Relaxed surfaces of Be2SnGeP4 (I-4)

Miller indices refer to the conventional cell with roughly a = 5.3 Å, c = 10.7 Å. A slab's termination, or an adsorbate's site, needn't be the most stable one. Unless it was free, the lattice is the bulk crystal's, which may come from another functional.

A (100) slab (6 Be, 3 Ge, 12 P and 3 Sn atoms), relaxed in RPBE:
24
Lattice="5.3627 0 0 0 10.786 0 0 0 22.1693" pbc="T T F"
P 3.563 0.729 7.473
P 1.996 10.062 7.641
Sn 5.07 5.786 7.991
Ge 2.928 7.976 8.483
Be 0 10.758 8.473
Be 2.911 2.36 8.734
P 1.187 1.503 9.592
P 3.844 4.086 9.675
P 4.382 9.312 9.801
P 1.35 6.739 9.851
Ge 0 2.907 11.085
Be 2.681 5.368 11.085
Be 0 7.95 11.085
Sn 2.681 10.762 11.085
P 4.013 6.739 12.318
P 0.98 9.312 12.368
P 1.518 4.086 12.495
P 4.175 1.503 12.578
Be 2.452 2.36 13.435
Ge 2.435 7.976 13.686
Be 0 10.758 13.697
Sn 0.292 5.786 14.178
P 3.367 10.062 14.529
P 1.799 0.729 14.696

A (100) slab with H added as an adsorbate (6 Be, 3 Ge, 1 H, 12 P and 3 Sn atoms), relaxed in RPBE with the first 14 atoms held:
25
Lattice="5.3627 0 0 0 10.786 0 0 0 22.1693" pbc="T T F"
P 3.563 0.729 6.223
P 1.996 10.062 6.391
Sn 5.07 5.786 6.741
Ge 2.928 7.976 7.233
Be 0 10.758 7.223
Be 2.911 2.36 7.484
P 1.187 1.503 8.342
P 3.844 4.086 8.425
P 1.35 6.739 8.601
P 4.382 9.312 8.551
Ge 0 2.907 9.835
Be 2.681 5.368 9.835
Be 0 7.95 9.835
Sn 2.681 10.762 9.835
P 3.978 6.742 11.039
P 1.003 9.339 11.138
P 1.557 4.028 11.22
P 4.194 1.487 11.322
Be 2.43 2.255 12.203
Ge 2.509 8.08 12.414
Be 0.059 0.028 12.471
Sn 0.446 5.902 12.729
P 3.424 10.108 13.518
P 1.768 0.828 13.628
H 3.559 9.676 14.873

A (102) slab (12 Be, 6 Ge, 24 P and 6 Sn atoms), relaxed in r2SCAN with the first 16 atoms held:
48
Lattice="5.3002 0 0 0 15.0251 0 0 0 23.9538" pbc="T T F"
P 1.246 0.188 10.896
P 1.525 3.781 10.904
Be 2.65 1.887 10.999
Be 2.65 5.643 10.999
Ge 2.65 9.399 10.999
P 1.125 11.182 11.016
Sn 2.65 13.155 10.999
P 1.404 7.419 11.179
P 3.896 5.831 12.774
P 4.175 9.424 12.782
Ge 0 0.017 12.877
P 3.775 1.8 12.894
Sn 0 3.773 12.877
Be 0 7.529 12.877
Be 0 11.286 12.877
P 4.054 13.062 13.058
P 1.506 7.522 7
P 1.101 3.951 7.051
P 1.091 14.828 7.1
P 1.188 11.114 7.192
Sn 2.325 1.873 7.596
Be 2.326 5.68 7.618
Be 2.343 9.362 7.637
Ge 2.304 12.953 7.679
Sn 0.084 7.541 9
P 3.923 9.592 9.032
P 4.19 13.154 9.003
Ge 5.297 3.795 9.12
P 3.808 5.578 9.141
Be 0.002 11.269 9.093
Be 0.005 15.021 9.088
P 4.099 1.774 9.301
P 1.327 11.476 14.634
P 1.527 0.048 14.69
P 1.14 7.398 14.749
Be 2.687 1.906 14.82
Ge 2.694 5.634 14.831
Sn 2.666 9.351 14.791
Be 2.652 13.205 14.758
P 1.409 3.668 14.96
Be 4.976 3.872 16.222
Ge 4.983 11.288 16.203
Sn 4.932 0.161 16.318
Be 5 7.48 16.253
P 3.976 5.695 16.706
P 3.747 2.189 16.774
P 3.684 13.058 16.786
P 4.062 9.334 16.913

A (112) slab (8 Be, 4 Ge, 16 P and 4 Sn atoms), relaxed in r2SCAN with the first 16 atoms held:
32
Lattice="6.5109 0 0 0 7.4957 0 0 0 24.3696" pbc="T T F"
P 2.326 3.662 10.205
P 5.427 5.819 10.232
P 5.328 1.677 10.372
P 2.099 0.085 10.527
Be 0 0 11.1
Be 3.255 1.874 11.1
Sn 0 3.748 11.1
Ge 3.255 5.622 11.1
P 3.269 2.071 13.297
P 0.168 7.41 13.269
P 3.171 5.425 13.437
P 6.452 3.833 13.592
Sn 4.354 0 14.165
Ge 1.098 1.874 14.165
Be 4.354 3.748 14.165
Be 1.098 5.622 14.165
P 0.325 1.959 6.96
P 3.877 7.425 7.069
Be 1.321 3.658 7.587
P 0.221 5.423 7.662
Sn 1.572 0.018 7.993
Ge 4.81 1.805 8.095
Be 4.671 5.688 8.094
P 3.36 3.796 8.151
P 1.217 5.625 16.343
P 4.466 3.645 16.356
P 1.093 1.727 16.494
P 4.334 0.021 16.708
Be 5.496 1.826 16.715
Be 2.19 7.43 16.713
Ge 5.574 5.539 17.21
Sn 2.266 3.7 17.774

A (123) slab (24 Be, 12 Ge, 48 P and 12 Sn atoms), relaxed in r2SCAN with the first 36 atoms held:
96
Lattice="6.5109 0 0 2.1962 23.3074 0 0 0 26.1072" pbc="T T F"
Sn 6.55 9.65 11.082
Sn 4.392 21.303 11.082
P 3.379 0.186 11.24
P 1.222 11.839 11.24
Ge 3.294 7.842 11.575
Ge 7.648 19.495 11.575
P 4.224 9.968 11.924
P 2.067 21.621 11.924
Be 6.55 6.034 12.068
Be 4.392 17.687 12.068
P 1.123 7.88 12.464
P 5.477 19.533 12.464
Be 3.294 4.226 12.561
P 4.451 6.102 12.643
Be 7.648 15.879 12.561
P 2.294 17.756 12.643
Sn 6.55 2.418 13.054
Sn 4.392 14.072 13.054
P 1.222 4.607 13.211
P 5.575 16.261 13.211
Ge 3.294 0.61 13.546
Ge 7.648 12.264 13.546
P 4.224 2.736 13.895
P 2.067 14.389 13.895
Be 4.392 10.456 14.039
Be 2.235 22.109 14.039
P 1.123 0.648 14.435
P 5.477 12.302 14.435
Be 1.137 8.648 14.532
Be 5.491 20.301 14.532
P 2.294 10.524 14.615
P 6.647 22.178 14.615
Sn 4.392 6.84 15.025
Sn 2.235 18.493 15.025
P 5.575 9.029 15.183
P 3.418 20.683 15.183
Sn 4.434 1.004 6.713
P 6.479 2.579 7.435
P 3.635 13.249 7.594
P 5.864 13.044 7.813
P 1.712 1.273 8.021
Ge 5.466 10.873 8.076
Ge 3.122 22.446 8.091
Sn 2.257 5.17 8.526
Be 2.245 9.245 8.543
P 3.275 11.127 8.515
Sn 6.555 16.658 8.512
P 7.4 22.494 8.456
P 6.656 8.961 8.568
P 4.367 20.519 8.616
Be 6.521 20.609 8.578
Be 5.445 7.207 9.072
Be 3.199 18.706 9.067
P 3.349 7.542 9.243
P 7.615 18.956 9.283
Ge 5.567 3.399 9.584
Ge 3.245 14.855 9.609
P 4.292 17.012 9.802
P 6.533 5.547 9.871
Be 2.23 1.694 10.187
Be 6.522 13.303 10.164
P 3.324 3.565 10.351
P 7.58 15.152 10.396
Be 7.648 23.156 10.642
P 6.647 1.685 10.73
Be 3.307 11.501 10.711
P 4.48 13.292 10.778
Ge 1.233 4.933 15.539
Ge 5.543 16.586 15.552
P 2.058 7.12 15.827
P 6.412 18.757 15.848
Be 4.298 3.232 16.123
Be 2.213 14.797 16.12
P 5.534 5.046 16.373
Be 5.544 13.065 16.356
P 3.344 16.685 16.39
Be 1.193 1.483 16.526
P 5.592 1.687 16.695
P 2.279 3.352 16.774
P 6.635 14.919 16.757
Sn 2.287 11.262 17.109
P 3.517 13.422 17.118
Sn 6.492 22.889 17.088
Ge 5.42 9.469 17.529
Ge 3.284 21.177 17.512
Be 1.938 8.029 17.748
Be 6.035 6.424 17.811
P 6.388 11.624 17.759
Be 3.842 18.103 17.793
Be 6.277 19.698 17.761
P 4.179 23.292 17.903
P 7.661 21.152 18.448
P 3.31 9.469 18.5
P 6.633 8.002 18.867
P 4.453 19.655 18.859
Sn 5.386 13.856 18.962

A (123) slab (24 Be, 12 Ge, 48 P and 12 Sn atoms), relaxed in r2SCAN with the first 36 atoms held:
96
Lattice="6.5109 0 0 2.1962 23.3074 0 0 0 26.1072" pbc="T T F"
Sn 6.55 9.65 11.082
Sn 4.392 21.303 11.082
P 3.379 0.186 11.24
P 1.222 11.839 11.24
Ge 3.294 7.842 11.575
Ge 7.648 19.495 11.575
P 4.224 9.968 11.924
P 2.067 21.621 11.924
Be 6.55 6.034 12.068
Be 4.392 17.687 12.068
P 1.123 7.88 12.464
P 5.477 19.533 12.464
Be 3.294 4.226 12.561
P 4.451 6.102 12.643
Be 7.648 15.879 12.561
P 2.294 17.756 12.643
Sn 6.55 2.418 13.054
Sn 4.392 14.072 13.054
P 1.222 4.607 13.211
P 5.575 16.261 13.211
Ge 3.294 0.61 13.546
Ge 7.648 12.264 13.546
P 4.224 2.736 13.895
P 2.067 14.389 13.895
Be 4.392 10.456 14.039
Be 2.235 22.109 14.039
P 1.123 0.648 14.435
P 5.477 12.302 14.435
Be 1.137 8.648 14.532
Be 5.491 20.301 14.532
P 2.294 10.524 14.615
P 6.647 22.178 14.615
Sn 4.392 6.84 15.025
Sn 2.235 18.493 15.025
P 5.575 9.029 15.183
P 3.418 20.683 15.183
Sn 4.426 0.999 6.717
P 6.487 2.588 7.435
P 3.637 13.252 7.597
P 5.866 13.043 7.814
P 1.715 1.279 8.034
Ge 3.12 22.441 8.007
Ge 5.469 10.874 8.088
Sn 2.253 5.163 8.523
Be 2.248 9.244 8.545
P 3.277 11.127 8.514
Sn 6.558 16.669 8.517
P 7.406 22.502 8.473
P 6.658 8.959 8.569
P 4.368 20.53 8.623
Be 6.52 20.619 8.583
Be 5.445 7.203 9.076
Be 3.206 18.716 9.069
P 3.349 7.54 9.244
P 7.62 18.962 9.284
Ge 5.569 3.394 9.579
Ge 3.247 14.86 9.612
P 4.294 17.016 9.806
P 6.533 5.544 9.876
Be 2.229 1.694 10.192
Be 6.522 13.304 10.164
P 3.325 3.566 10.35
P 7.581 15.153 10.397
Be 7.65 23.154 10.642
P 6.648 1.682 10.731
Be 3.307 11.501 10.711
P 4.48 13.291 10.779
Ge 1.23 4.933 15.536
Ge 5.54 16.588 15.55
P 2.058 7.117 15.83
P 6.411 18.756 15.849
Be 4.312 3.219 16.116
Be 2.212 14.799 16.118
P 5.533 5.043 16.375
Be 5.54 13.065 16.355
P 3.342 16.685 16.391
Be 1.19 1.459 16.536
P 5.595 1.677 16.724
P 2.284 3.329 16.742
P 6.634 14.917 16.751
Sn 2.287 11.259 17.107
P 3.514 13.42 17.117
Sn 6.494 22.88 17.094
Ge 5.417 9.465 17.53
Ge 3.287 21.17 17.514
Be 6.028 6.424 17.813
Be 1.934 8.026 17.75
P 6.387 11.621 17.754
Be 3.839 18.1 17.797
Be 6.276 19.688 17.764
P 4.183 23.283 17.915
P 7.662 21.139 18.449
P 3.307 9.466 18.5
P 6.629 7.999 18.87
P 4.453 19.647 18.864
Sn 5.39 13.855 18.951

A (116) slab (14 Be, 7 Ge, 28 P and 7 Sn atoms), relaxed in r2SCAN with the first 24 atoms held:
56
Lattice="7.4957 0 0 0 12.4404 0 0 0 24.439" pbc="T T F"
Be 0 4.557 10.348
Sn 3.748 4.557 10.348
Be 1.874 10.777 10.348
Ge 5.622 10.777 10.348
P 2.071 0.499 10.736
P 5.425 0.654 10.662
P 3.833 7.022 10.714
P 7.41 6.666 10.883
Sn 0 1.17 11.952
Be 3.748 1.17 11.952
Ge 1.874 7.39 11.952
Be 5.622 7.39 11.952
P 0.085 3.635 12.318
P 5.819 9.552 12.34
P 1.677 9.707 12.266
P 3.662 3.279 12.487
Be 1.874 4.003 13.556
Ge 5.622 4.003 13.556
Be 0 10.223 13.556
Sn 3.748 10.223 13.556
P 3.833 0.248 13.922
P 2.071 6.165 13.943
P 5.425 6.32 13.87
P 7.41 12.332 14.091
P 2.118 7.383 7.312
P 7.413 1.256 7.413
P 3.754 1.523 7.374
P 5.462 7.48 7.381
Sn 4.598 11.669 7.364
Ge 4.767 5.367 7.578
Be 2.429 5.394 7.691
Be 7.119 11.719 7.688
Be 5.628 1.728 8.647
Sn 0.095 7.804 8.609
Ge 1.822 1.648 8.652
Be 3.712 7.965 8.659
P 5.829 3.902 9.101
P 1.667 3.987 9.093
P 3.66 10.121 9.209
P 0.103 10.317 9.163
Be 5.556 0.529 15.14
Ge 1.92 0.569 15.213
Be 3.833 6.696 15.182
Sn 7.463 6.762 15.243
P 5.737 2.654 15.529
P 1.622 2.961 15.551
P 0.079 9.311 15.628
P 3.642 8.792 15.721
Be 7.302 3.717 16.381
Be 2.012 9.989 16.375
Ge 5.48 10.004 16.378
Sn 3.762 3.819 16.476
P 4.822 12.017 17.1
P 2.586 11.862 17.179
P 4.619 5.916 17.334
P 6.815 5.531 17.367

A (100) slab (8 Be, 4 Ge, 16 P and 4 Sn atoms), relaxed in r2SCAN:
32
Lattice="5.3002 0 0 0 10.6481 0 0 0 24.7225" pbc="T T F"
P 3.512 0.671 7.488
P 2 9.855 7.615
Sn 5.003 5.752 7.978
Be 0.013 10.552 8.432
Ge 2.944 7.876 8.528
Be 2.804 2.339 8.665
P 1.149 1.408 9.57
P 3.774 4.016 9.603
P 1.308 6.734 9.81
P 4.374 9.203 9.826
Be 2.578 5.35 10.917
Ge 5.191 2.749 11.014
Sn 2.7 10.64 11.057
Be 0.129 7.965 11.168
P 3.901 6.741 12.132
P 1.469 3.978 12.201
P 1.181 9.302 12.521
P 4.049 1.417 12.591
Be 2.521 2.641 13.554
Sn 5.251 5.316 13.666
Ge 2.759 8.073 13.709
Be 0.072 0.026 13.806
P 1.342 1.41 14.912
P 3.577 3.879 14.897
P 4.177 9.34 15.119
P 1.501 6.732 15.152
Be 5.147 7.663 16.057
Ge 5.006 2.552 16.194
Be 2.637 5.228 16.291
Sn 2.947 0.428 16.744
P 0.65 4.531 17.107
P 4.438 5.995 17.234

A (123) slab (24 Be, 12 Ge, 48 P and 12 Sn atoms), relaxed in r2SCAN with the first 38 atoms held:
96
Lattice="11.8517 0 0 2.3703 12.8043 0 0 0 26.1899" pbc="T T F"
P 3.988 2.547 10.986
P 5.173 8.949 10.986
Be 11.852 1.077 11.082
Be 13.037 7.479 11.082
P 2.82 6 11.165
P 4.005 12.403 11.165
Sn 10.667 4.607 11.575
Sn 11.852 11.01 11.575
P 0.753 3.046 11.733
P 1.938 9.448 11.733
Ge 8.296 1.735 12.068
Ge 9.481 8.138 12.068
P 10.217 0.434 12.417
P 11.402 6.836 12.417
Be 7.111 5.266 12.561
Be 8.296 11.668 12.561
P 8.729 3.863 12.957
P 9.914 10.265 12.957
P 6.375 0.915 13.136
Be 4.741 2.394 13.054
P 7.56 7.317 13.136
Be 5.926 8.796 13.054
Sn 3.556 5.924 13.546
Sn 4.741 12.326 13.546
P 5.493 4.362 13.704
P 6.678 10.764 13.704
Ge 1.185 3.052 14.039
Ge 2.37 9.454 14.039
P 3.106 1.751 14.388
P 4.291 8.153 14.388
Be 10.667 0.18 14.532
Be 11.852 6.582 14.532
P 1.618 5.18 14.928
P 2.803 11.582 14.928
Be 9.481 3.71 15.025
Be 10.667 10.112 15.025
P 11.116 2.231 15.107
P 12.301 8.633 15.107
P 5.907 9.352 7.318
Ge 11.77 5.434 7.731
P 4.783 7.448 7.694
Ge 12.824 12.035 7.711
P 3.263 0.325 7.795
Be 4.77 11.14 7.777
Sn 1.412 1.988 8.094
Sn 2.522 8.406 8.094
P 1.965 4.32 8.394
P 2.857 10.773 8.49
P 11.086 1.186 8.991
P 12.275 7.487 8.974
Be 10.82 9.006 9.042
Be 9.569 2.618 9.102
Sn 5.682 3.278 9.105
P 11.101 11.097 9.148
P 9.926 4.693 9.163
Sn 7.047 9.654 9.534
Be 8.382 6.074 9.578
Be 9.614 12.54 9.571
P 7.751 1.785 9.793
P 9.028 8.111 9.751
Ge 3.551 0.439 10.123
Ge 4.792 6.863 10.107
P 6.565 5.38 10.405
P 7.797 11.871 10.431
Be 2.362 3.914 10.562
Be 3.54 10.353 10.608
Sn 7.15 0.764 15.493
P 10.189 5.661 15.629
Sn 8.203 7.187 15.572
P 11.459 12.044 15.693
Ge 7.038 10.678 15.997
Ge 5.786 4.416 16.061
P 7.766 3.085 16.27
P 8.999 9.435 16.309
Be 3.578 1.505 16.616
Be 4.84 7.807 16.601
P 5.17 0.008 16.881
Be 2.391 4.952 16.994
P 5.153 9.874 16.987
Be 3.554 11.34 17.003
P 3.995 3.508 17.137
P 6.402 6.402 17.071
P 1.863 0.535 17.298
P 3.069 6.941 17.288
Sn 11.875 2.184 17.519
Sn 13.13 8.628 17.539
Ge 11.152 5.884 17.703
Be 8.686 2.354 17.917
Ge 11.949 12.009 18.037
Be 9.923 9.416 18.206
Be 8.799 12.032 18.299
P 12.633 4.394 18.489
P 2.032 10.804 18.473
P 11.139 7.797 18.908
P 10.008 1.32 19.01
P 10.228 11.174 19.376

A (233) slab (32 Be, 16 Ge, 64 P and 16 Sn atoms), relaxed in r2SCAN with the first 46 atoms held:
128
Lattice="11.8944 0 0 4.7237 18.5173 0 0 0 25.1452" pbc="T T F"
P 5.328 1.114 10.839
P 13.637 10.372 10.839
Ge 1.202 2.728 10.875
Ge 9.511 11.986 10.875
P 2.9 4.317 11.187
Sn 10.713 5.611 11.214
P 11.209 13.576 11.187
Sn 7.128 14.87 11.214
P 12.634 7.2 11.292
P 9.049 16.458 11.292
P 1.789 0.555 11.54
P 10.098 9.814 11.54
Be 8.33 8.495 11.554
Be 4.745 17.753 11.554
Be 9.533 2.12 11.894
Be 5.947 11.378 11.894
P 11.275 3.389 12.198
Ge 7.149 5.003 12.233
P 7.69 12.648 12.198
Ge 15.458 14.262 12.233
P 8.847 6.593 12.545
P 5.261 15.852 12.545
Sn 4.766 7.887 12.573
Sn 13.075 17.145 12.573
P 10.272 0.217 12.65
P 6.687 9.475 12.65
Be 5.968 1.512 12.912
P 7.736 2.831 12.898
Be 14.277 10.77 12.912
P 4.151 12.089 12.898
Be 3.585 4.395 13.252
Be 11.894 13.654 13.252
P 5.328 5.665 13.556
Ge 13.097 7.279 13.591
P 13.637 14.924 13.556
Ge 9.511 16.537 13.591
Sn 2.404 0.904 13.931
P 2.9 8.869 13.903
Sn 10.713 10.162 13.931
P 11.209 18.127 13.903
P 4.325 2.492 14.009
P 12.634 11.751 14.009
Be 11.916 3.787 14.27
P 1.789 5.106 14.256
Be 8.33 13.046 14.27
P 10.098 14.365 14.256
P 6.208 0.846 7.31
P 4.659 2.454 7.369
P 13.364 9.595 7.423
P 12.77 11.731 7.352
Ge 9.628 7.451 7.673
Sn 9.571 17.276 7.701
Ge 5.634 16.647 7.802
Be 2.791 1.621 7.938
Sn 10.672 1.147 7.951
Be 10.91 10.962 8.002
P 10.284 14.988 7.984
P 1.856 5.067 8.111
Be 11.81 4.724 8.198
Be 8.461 14.017 8.284
P 1.174 2.927 8.529
P 11.447 9 8.486
P 9.055 11.958 8.542
P 7.42 18.126 8.459
P 9.955 5.324 8.797
Sn 7.158 10.346 8.79
P 6.473 14.561 8.781
Be 4.84 13.299 9.231
Be 8.395 3.991 9.278
P 7.854 8.081 9.346
Ge 3.221 9.567 9.309
P 16.038 17.586 9.431
Ge 7.131 0.566 9.523
Be 6.067 6.934 9.523
P 5.023 11.203 9.624
Be 14.401 16.299 9.587
P 8.958 2.014 9.756
Sn 4.709 3.277 9.772
Sn 13.037 12.536 9.758
P 6.616 4.924 9.931
P 14.941 14.234 9.913
P 4.066 7.475 10.035
Be 2.289 6.057 10.103
Be 10.675 15.472 10.142
P 12.424 16.848 10.111
Be 8.299 18.351 10.529
Be 11.915 9.126 10.588
Be 5.937 15.889 14.581
Be 9.476 6.614 14.656
P 11.229 7.918 14.874
P 7.666 17.197 14.878
Ge 10.629 0.165 15.029
Ge 7.016 9.438 15.051
P 12.334 1.829 15.188
P 8.742 11.088 15.183
P 6.665 13.968 15.297
Sn 8.38 3.134 15.353
P 10.311 4.721 15.369
Sn 4.694 12.41 15.376
Be 5.972 6.062 15.486
P 16.096 16.547 15.639
Be 14.317 15.256 15.685
P 7.745 7.348 15.781
Be 3.685 8.953 16.048
Be 11.922 18.28 16.064
Ge 4.777 2.566 16.342
Ge 13.135 11.823 16.322
P 12.55 16.282 16.34
P 8.97 0.954 16.425
P 5.368 10.244 16.409
P 6.459 4.208 16.562
Sn 2.406 5.485 16.715
P 4.394 7.003 16.658
Be 12.293 8.139 16.729
P 14.775 13.408 16.75
Sn 10.641 14.721 16.727
Be 8.734 17.491 16.728
Be 1.596 2.346 16.764
Be 9.907 11.582 16.758
P 13.724 9.657 16.922
P 5.429 0.479 17.061
Ge 6.661 15.175 17.283
Ge 10.305 5.602 17.56
P 3.05 3.255 17.792
P 11.37 12.495 17.77
Sn 6.604 6.491 18.103
P 12.399 6.481 18.071
P 8.762 15.805 18.067

A (121) slab (10 Be, 5 Ge, 20 P and 5 Sn atoms), relaxed in r2SCAN with the first 15 atoms held:
40
Lattice="6.5109 0 0 -0.0389 9.9285 0 0 0 25.6873" pbc="T T F"
P 4.256 4.816 10.89
Be 2.157 4.253 11.028
P 3.23 8.676 11.461
Ge 1.059 7.798 11.606
P 2.326 2.212 11.767
Sn 0 1.415 12.185
P 0.975 5.56 12.306
Be 5.413 4.96 12.763
P 6.413 9.068 13.204
Be 4.315 8.505 13.341
P 5.427 3 13.775
Ge 3.255 2.122 13.92
P 4.483 6.464 14.081
Sn 2.157 5.667 14.498
P 3.132 9.813 14.619
P 4.168 4.325 7.26
P 3.301 6.369 7.565
Sn 2.345 2.748 7.978
P 2.286 0.378 8.345
Be 1.399 6.314 8.527
Be 0.344 0.09 9.049
P 0.928 4.375 9.136
Ge 5.284 3.57 9.295
P 0.189 7.888 9.409
Sn 4.304 7.061 9.795
P 5.306 1.287 9.906
Be 3.224 0.701 10.404
Be 1.065 9.267 15.05
P 2.089 3.391 15.515
Be 6.461 2.822 15.708
P 0.941 7.274 16.001
Ge 5.328 6.218 16.305
P 0.146 0.731 16.396
Sn 4.295 0.031 16.902
Be 3.587 3.229 17.1
P 5.508 4.108 17.195
Be 2.478 7.282 17.319
P 4.348 7.606 17.95
Ge 0.856 1.585 18.491
P 3.214 1.641 18.484

A (100) slab (8 Be, 4 Ge, 16 P and 4 Sn atoms), relaxed in r2SCAN:
32
Lattice="5.3002 0 0 0 10.6481 0 0 0 25.2801" pbc="T T F"
P 0.478 1.038 7.24
P 4.473 9.859 7.345
Sn 2.508 0.175 8.622
Ge 4.897 2.824 8.763
Be 5.006 8.455 8.89
Be 3.252 4.67 9.049
P 3.943 6.665 9.657
P 1.526 3.769 9.878
P 1.201 9.261 10.096
P 3.927 1.388 10.326
Sn 0.112 5.295 11.268
Ge 2.691 7.934 11.284
Be 5.235 10.629 11.315
Be 2.59 2.624 11.413
P 1.173 1.357 12.471
P 4.162 9.252 12.576
P 3.788 3.928 12.704
P 1.477 6.681 12.809
Be 0.061 7.948 13.867
Ge 5.259 2.61 13.996
Be 2.715 5.305 13.965
Sn 2.538 10.619 14.012
P 4.024 6.712 14.954
P 1.449 3.937 15.184
P 1.124 9.093 15.402
P 4.008 1.341 15.623
Be 4.698 9.994 16.232
Be 2.944 3.131 16.39
Ge 3.053 8.148 16.517
Sn 0.143 5.499 16.659
P 3.477 4.535 17.935
P 2.172 6.362 18.04

A (114) slab (10 Be, 5 Ge, 20 P and 5 Sn atoms), relaxed in r2SCAN with the first 16 atoms held:
40
Lattice="7.4957 0 0 3.7478 9.1941 0 0 0 24.1199" pbc="T T F"
P 9.172 5.405 10.37
Ge 1.874 3.069 10.465
Be 5.622 3.069 10.465
P 5.819 5.266 10.469
Sn 3.748 6.139 11.55
Be 7.496 6.139 11.55
P 3.833 8.63 11.481
P 7.41 8.308 11.709
P 5.425 2.35 12.54
Be 1.874 0.014 12.635
Ge 5.622 0.014 12.635
P 2.071 2.211 12.639
Be 3.748 3.083 13.72
Sn 7.496 3.083 13.72
P 7.581 5.574 13.651
P 3.662 5.253 13.879
P 7.508 5.794 7.015
P 3.702 5.491 7.05
Sn 8.354 3.53 7.379
Be 3.358 3.601 7.663
P 5.417 8.46 8.09
Be 9.427 6.093 8.234
Ge 5.566 6.131 8.266
P 9.632 8.151 8.753
Be 0.091 0.085 9.3
Sn 7.431 9.149 9.293
P 7.403 2.261 9.433
P 3.861 2.477 9.352
P 5.612 8.484 14.728
Ge 5.663 6.147 14.82
Be 9.326 6.183 14.778
P 9.465 8.378 14.836
Be 0.047 0.042 15.394
P 3.843 2.51 15.888
P 7.421 2.058 16.104
Sn 7.508 9.091 16.429
Ge 1.793 3.4 16.461
Be 5.752 3.352 16.48
P 6.335 5.328 16.949
P 8.564 5.482 16.861

A (211) slab (20 Be, 10 Ge, 40 P and 10 Sn atoms), relaxed in r2SCAN with the first 28 atoms held:
80
Lattice="9.9286 0 0 -0.051 13.0217 0 0 0 25.8485" pbc="T T F"
Be 1.415 2.163 11.189
Be 1.389 8.674 11.189
P 1.905 4.264 11.484
P 1.88 10.774 11.484
Ge 7.794 3.247 11.767
Ge 7.768 9.758 11.767
Sn 4.244 4.331 12.346
P 8.514 5.421 12.278
Sn 4.219 10.842 12.346
P 8.489 11.932 12.278
P 5.122 0.15 12.605
P 5.097 6.66 12.605
Be 0.695 5.416 12.924
Be 0.669 11.926 12.924
P 1.461 0.98 13.017
P 1.435 7.491 13.017
Be 7.074 6.5 13.503
Be 7.048 13.011 13.503
P 7.589 2.09 13.798
P 7.564 8.6 13.798
Ge 3.55 1.073 14.081
Ge 3.524 7.584 14.081
P 4.27 3.247 14.591
P 4.245 9.758 14.591
Sn 0 2.157 14.66
Sn -0.026 8.668 14.66
P 0.852 4.486 14.919
P 0.827 10.997 14.919
Ge 6.239 7.932 7.267
Sn 3.772 2.166 7.596
P 3.39 11.225 7.729
P 6.684 2.444 7.823
P 3.66 4.659 7.884
Sn 3.741 8.769 7.94
P 9.787 5.216 8.235
Be 5.363 11.722 8.251
P 9.855 11.889 8.291
Be 8.663 3.374 8.625
P 6.6 10.009 8.636
Be 5.603 4.184 8.893
Be 8.791 10.181 8.911
P 6.23 0.552 9.012
P 6.082 6.366 9.133
Ge 1.986 5.278 9.358
Ge 1.989 11.973 9.429
P 2.84 1.138 9.878
P 2.715 7.534 9.891
Sn 8.444 6.434 9.956
Sn 8.414 13.002 9.989
P 9.343 2.288 10.317
P 9.347 8.768 10.352
Be 4.86 7.413 10.594
Be 4.91 1.126 10.666
P 5.749 9.491 10.659
P 5.675 3.162 10.776
Be 6.368 3.215 15.262
Be 6.36 9.725 15.312
P 7.159 5.26 15.408
P 7.025 11.841 15.479
Be 2.783 4.334 15.81
Be 2.741 10.912 15.858
P 3.364 6.485 16.146
P 3.386 12.976 16.138
Ge 9.182 11.8 16.402
Ge 9.31 5.256 16.474
P 9.862 0.976 16.929
Sn 5.763 6.703 16.941
P 9.885 7.436 16.908
Be 2.03 1.231 17.074
Be 1.997 7.818 17.156
P 6.441 2.409 17.348
P 6.439 9.005 17.462
Sn 5.644 12.854 17.496
P 1.978 9.868 17.615
P 2.289 3.243 17.664
Be 8.514 8.83 17.664
Be 8.653 2.533 17.752
Ge 4.762 3.99 18.029
P 9.867 10.409 18.184
P 0.175 4.029 18.371

A (113) slab (16 Be, 8 Ge, 32 P and 8 Sn atoms), relaxed in r2SCAN with the first 24 atoms held:
64
Lattice="7.4957 0 0 3.7478 15.4855 0 0 0 24.3617" pbc="T T F"
P 1.677 5.491 10.358
P 5.819 5.367 10.475
Ge 1.874 3.191 10.779
Be 5.622 3.191 10.779
P 3.833 8.839 11.006
P 7.41 8.553 11.277
Sn 3.748 6.382 11.423
Be 7.496 6.382 11.423
P 9.172 11.873 11.647
P 5.819 11.749 11.764
Be 5.622 9.573 12.068
Ge 9.37 9.573 12.068
P 3.833 15.221 12.294
P 7.41 14.935 12.565
Sn 3.748 12.764 12.712
Be 7.496 12.764 12.712
P 5.425 2.77 12.935
P 2.071 2.646 13.053
Be 1.874 0.47 13.356
Ge 5.622 0.47 13.356
P 7.581 6.118 13.583
P 3.662 5.832 13.854
Be 3.748 3.661 14
Sn 7.496 3.661 14
P 7.479 5.296 6.957
P 3.69 5.021 7.073
Sn 0.847 3.119 7.653
P 5.427 8.133 7.708
Be 3.356 3.237 7.943
Be 1.886 5.8 8.088
Ge 5.56 5.857 8.165
P 2.042 7.897 8.323
P 7.551 11.577 8.36
Be 3.79 9.021 8.721
Sn 7.419 9.128 8.775
P 3.628 11.116 8.986
P 5.384 14.537 8.953
Be 9.338 12.261 9.44
P 9.626 14.37 9.371
Ge 5.617 12.276 9.457
P 3.851 2.388 9.784
P 7.409 2.212 9.894
Sn 7.464 15.342 10.036
Be 0.053 0.006 10.082
P 5.611 9.152 14.254
P 9.511 9.056 14.362
Be 1.845 6.879 14.605
Ge 5.657 6.852 14.662
Be 3.813 10.048 14.822
P 7.607 12.327 14.926
P 3.704 12.182 15.242
Be 9.4 13.36 15.466
P 1.891 0.092 15.567
Ge 5.694 13.316 15.666
P 9.478 15.465 15.664
Sn 7.542 9.873 15.861
Be 7.551 0.899 16.09
P 3.858 3.393 16.227
P 7.431 2.98 16.518
Be 5.764 4.31 16.701
Ge 1.804 4.354 16.682
P 8.571 6.467 16.776
P 6.344 6.328 16.887
Sn 3.798 0.91 17.191
